Relaxed crystal structures

Cd4TeS3 (R3m), relaxed in r2SCAN:
{"group": "R3m", "cell": {"a": 4.268, "c": 41.938}, "sites": [["Cd", "3a", 0, 0, 0], ["Cd", "3a", 0, 0, 0.2366], ["Cd", "3a", 0, 0, 0.4907], ["Cd", "3a", 0, 0, 0.7451], ["Te", "3a", 0, 0, 0.304], ["S", "3a", 0, 0, 0.0603], ["S", "3a", 0, 0, 0.5515], ["S", "3a", 0, 0, 0.8059]]}

Cd4TeS3 (I-42m), relaxed in r2SCAN:
{"group": "I-42m", "cell": {"a": 6.05, "c": 12.033}, "sites": [["Te", "2a", 0, 0, 0], ["S", "2b", 0, 0, 0.5], ["S", "4d", 0, 0.5, 0.25], ["Cd", "8i", 0.2679, 0.2679, 0.1325]]}

Cu2GeTeS2 (Imm2), relaxed in r2SCAN:
{"group": "Imm2", "cell": {"a": 3.936, "b": 11.471, "c": 5.553}, "sites": [["Cu", "4d", 0, 0.3152, 0], ["Ge", "2a", 0, 0, 0.0872], ["Te", "2b", 0, 0.5, 0.2744], ["S", "4d", 0, 0.1705, 0.2863]]}

Cu2GeTeS2 (Cc), relaxed in r2SCAN:
{"group": "Cc", "cell": {"a": 6.757, "b": 11.641, "c": 6.726, "beta": 109.06}, "sites": [["Ge", "4a", 0.978, 0.0852, 0.992], ["Cu", "4a", 0, 0.3968, 0.0092], ["Cu", "4a", -0.0033, 0.7703, 0.9677], ["Te", "4a", 0.3782, 0.0886, 0.1101], ["S", "4a", 0.3561, 0.4164, 0.1117], ["S", "4a", 0.356, 0.7415, 0.1107]]}

Cd5TeS4 (I-4), relaxed in r2SCAN:
{"group": "I-4", "cell": {"a": 9.486, "c": 6.01}, "sites": [["Te", "2a", 0, 0, 0], ["S", "8g", 0.1939, 0.4012, 1.0015], ["Cd", "8g", 0.109, 0.2123, 0.2748], ["Cd", "2d", 0, 0.5, 0.75]]}
